Relaxed surfaces of In2BiSb (I-42d)

Miller indices refer to the conventional cell with roughly a = 6.7 Å, c = 13.5 Å. A slab's termination, or an adsorbate's site, needn't be the most stable one. Unless it was free, the lattice is the bulk crystal's, which may come from another functional.

A (110) slab with Bi4In4 beyond the crystal's formula (Bi8In12Sb4), relaxed in r2SCAN+rVV10:
24
Lattice="8.1005 0 0 -2.6918 7.6402 0 0 0 26.2443" pbc="T T F"
Bi -1.268 3.764 6.862
Bi 1.454 7.581 6.912
In -1.049 6.473 7.848
In 4.352 2.665 7.867
In -0.072 2.973 9.399
In 2.546 6.74 9.48
Bi 7.976 0.081 9.741
Sb 2.601 3.898 9.69
Sb 3.97 0.055 11.857
Bi 6.684 3.867 11.852
In 3.945 2.894 12.004
In -1.392 6.764 12.107
In 2.658 6.764 14.137
In -0.106 2.894 14.24
Sb 8.021 0.055 14.387
Bi 2.634 3.867 14.392
Bi 3.926 0.081 16.503
Sb 6.652 3.898 16.555
In 3.978 2.973 16.846
In -1.504 6.74 16.764
In 0.302 2.665 18.378
In 3.001 6.473 18.396
Bi -2.596 7.581 19.332
Bi 2.782 3.764 19.382

A (110) slab with Bi4In4 beyond the crystal's formula (Bi12In20Sb8), relaxed in r2SCAN+rVV10:
40
Lattice="9.3609 0 0 0 13.223 0 0 0 23.9041" pbc="T T F"
Bi 2.337 3.189 6.886
Bi 7.028 3.172 6.952
Bi 2.349 9.784 6.959
Sb 7.021 9.844 7.002
In 0.011 4.616 7.821
In 4.675 4.606 7.802
In 4.706 11.208 7.848
In 9.344 11.202 7.831
In 2.39 1.832 9.471
In 7.066 8.437 9.469
Sb 4.686 0.16 9.619
In 6.969 1.863 9.561
Sb 0.001 6.771 9.614
In 2.287 8.468 9.567
Bi 9.355 0.187 9.664
Bi 4.673 6.792 9.659
In 9.327 5.086 11.899
In 4.655 11.693 11.901
Bi 2.34 3.395 11.952
Sb 7.021 3.421 11.952
In 4.714 5.086 12.005
Sb 2.34 10.034 11.952
Bi 7.021 9.993 11.952
In 0.025 11.693 12.003
Bi 4.687 0.187 14.24
Bi 0.008 6.792 14.245
Sb 9.355 0.16 14.285
In 7.073 1.863 14.344
Sb 4.679 6.771 14.29
In 2.393 8.468 14.337
In 2.29 1.832 14.433
In 6.976 8.437 14.435
In 0.006 4.606 16.102
In 4.67 4.616 16.083
In 4.697 11.202 16.073
In 9.335 11.208 16.056
Bi 2.332 9.784 16.945
Sb 7.02 9.844 16.902
Bi 2.344 3.189 17.018
Bi 7.013 3.172 16.952

A (110) slab with In4Sb4 beyond the crystal's formula (Bi8In20Sb12), relaxed in r2SCAN+rVV10:
40
Lattice="9.3609 0 0 0 13.223 0 0 0 23.9041" pbc="T T F"
Sb 2.338 3.232 6.993
Bi 7.03 3.17 6.956
Sb 7.019 9.837 7.001
Sb 2.345 9.824 7.065
In 0.025 4.597 7.84
In 4.662 4.588 7.817
In 9.354 11.183 7.841
In 4.691 11.187 7.861
In 2.385 1.829 9.464
In 7.068 8.432 9.472
Sb 4.68 0.16 9.608
In 6.966 1.86 9.563
Sb 0.008 6.772 9.611
In 2.292 8.47 9.564
Bi 9.353 0.185 9.656
Bi 4.673 6.792 9.656
In 9.334 5.087 11.899
In 4.647 11.702 11.898
Bi 2.34 3.384 11.952
Sb 7.021 3.425 11.952
In 4.707 5.087 12.005
Sb 2.34 10.033 11.952
Bi 7.021 10.002 11.952
In 0.034 11.702 12.006
Bi 4.688 0.185 14.248
Bi 0.008 6.792 14.248
Sb 0 0.16 14.296
In 7.075 1.86 14.341
Sb 4.672 6.772 14.293
In 2.389 8.47 14.34
In 2.295 1.829 14.44
In 6.974 8.432 14.432
In 9.351 11.187 16.043
In 0.018 4.588 16.087
In 4.656 4.597 16.064
In 4.687 11.183 16.063
Sb 2.335 9.824 16.839
Sb 2.343 3.232 16.911
Bi 7.012 3.17 16.948
Sb 7.023 9.837 16.903

A (110) slab with Bi3Sb beyond the crystal's formula (Bi8In10Sb6), relaxed in r2SCAN+rVV10:
24
Lattice="8.1005 0 0 -2.6918 7.6402 0 0 0 26.2443" pbc="T T F"
Sb -1.247 3.834 7.033
Bi 1.402 7.495 6.962
Bi -1.571 6.781 7.134
In 4.411 2.623 7.818
In -0.039 2.944 9.436
In 2.595 6.731 9.505
Sb 2.642 3.877 9.625
Bi 8.06 0.032 9.755
Sb 4.073 0.039 11.899
In 3.966 2.88 11.946
Bi 6.724 3.816 11.889
In -1.267 6.704 12.088
In 2.784 6.704 14.156
Sb 0.023 0.039 14.346
In -0.084 2.88 14.298
Bi 2.673 3.816 14.355
Bi 4.01 0.032 16.489
Sb 6.693 3.877 16.619
In -1.455 6.731 16.739
In 4.011 2.944 16.808
In 0.361 2.623 18.426
Bi 2.48 6.781 19.11
Sb 2.804 3.834 19.211
Bi 5.452 7.495 19.282

A (110) slab with Bi2In6 beyond the crystal's formula (Bi6In14Sb4), relaxed in r2SCAN+rVV10:
24
Lattice="8.1005 0 0 -2.6918 7.6402 0 0 0 30.9248" pbc="T T F"
Bi 1.474 7.587 9.363
In 4.062 5.696 9.565
In 4.768 2.624 10.587
In -0.834 6.202 10.594
In -0.61 3.435 11.573
Sb 2.375 3.885 11.826
Bi 7.898 0.338 11.859
In 2.471 6.787 12.11
In 3.71 3.051 14.22
Sb 3.726 0.2 14.307
Bi 6.461 3.991 14.28
In -1.666 6.899 14.311
Sb 7.776 0.2 16.618
Bi 2.411 3.991 16.645
In 2.384 6.899 16.614
In -0.34 3.051 16.705
In -1.579 6.787 18.815
Bi 3.848 0.338 19.066
Sb 6.425 3.885 19.099
In 3.441 3.435 19.352
In 0.718 2.624 20.338
In 3.216 6.202 20.331
In 0.012 5.696 21.36
Bi -2.576 7.587 21.562

A (110) slab with In4Sb4 beyond the crystal's formula (Bi4In12Sb8), relaxed in r2SCAN+rVV10:
24
Lattice="8.1005 0 0 -2.6918 7.6402 0 0 0 26.2443" pbc="T T F"
Sb -1.287 3.776 6.977
Sb 1.425 7.598 7.025
In 4.381 2.645 7.883
In -1.023 6.45 7.865
In -0.069 2.967 9.407
In 2.547 6.742 9.486
Bi 7.978 0.077 9.725
Sb 2.602 3.899 9.666
Sb 3.966 0.063 11.862
Bi 6.686 3.869 11.859
In 3.939 2.906 11.99
In -1.399 6.768 12.101
In 2.651 6.768 14.143
In -0.111 2.906 14.254
Sb 8.017 0.063 14.383
Bi 2.635 3.869 14.386
Bi 3.927 0.077 16.519
Sb 6.652 3.899 16.578
In 3.981 2.967 16.838
In -1.503 6.742 16.758
In 0.331 2.645 18.362
In 3.028 6.45 18.38
Sb -2.625 7.598 19.219
Sb 2.763 3.776 19.267

A (110) slab with In4 beyond the crystal's formula (Bi5In14Sb5), relaxed in r2SCAN+rVV10:
24
Lattice="8.1005 0 0 -2.6918 7.6402 0 0 0 28.5845" pbc="T T F"
In -0.411 5.816 8.626
In 5.098 2.309 8.709
Bi 5.266 7.606 9.346
Sb 2.669 3.961 9.441
In 2.323 6.891 9.458
In -0.013 2.914 9.57
Sb 3.835 0.161 11.948
In 3.758 3.018 11.917
Bi 6.557 3.96 11.913
In -1.585 6.921 11.925
Sb 7.895 0.145 14.292
In -0.27 2.974 14.33
Bi 2.441 4.006 14.292
In 2.514 6.907 14.254
Sb 6.531 3.97 16.636
Bi 3.853 0.14 16.671
In 3.811 3.093 16.668
In -1.646 6.835 16.659
In 2.656 6.684 19.015
In -0.319 3.159 19.127
Sb 2.56 3.807 19.144
Bi -0.015 0.146 19.238
In 4.925 2.065 19.876
In -0.213 6.096 19.959

A (110) slab with Bi6Sb2 beyond the crystal's formula (Bi10In8Sb6), relaxed in r2SCAN+rVV10:
24
Lattice="8.1005 0 0 -2.6918 7.6402 0 0 0 26.2443" pbc="T T F"
Bi 1.463 7.565 7.008
Bi 3.946 3.009 7.11
Sb -1.265 3.767 7.074
Bi -1.509 6.739 7.085
In -0.011 2.93 9.468
In 2.616 6.689 9.527
Bi 8.088 0.003 9.698
Sb 2.707 3.821 9.65
In 4.074 2.802 11.923
Bi -1.298 3.78 11.936
Sb 1.41 7.611 11.926
In -1.258 6.675 12.034
In 2.793 6.675 14.21
In 0.023 2.802 14.321
Bi 2.752 3.78 14.308
Sb -2.641 7.611 14.319
Bi 4.037 0.003 16.547
Sb -1.343 3.821 16.594
In -1.435 6.689 16.717
In 4.04 2.93 16.777
Bi -0.105 3.009 19.134
Sb 2.785 3.767 19.17
Bi 2.541 6.739 19.16
Bi -2.587 7.565 19.236
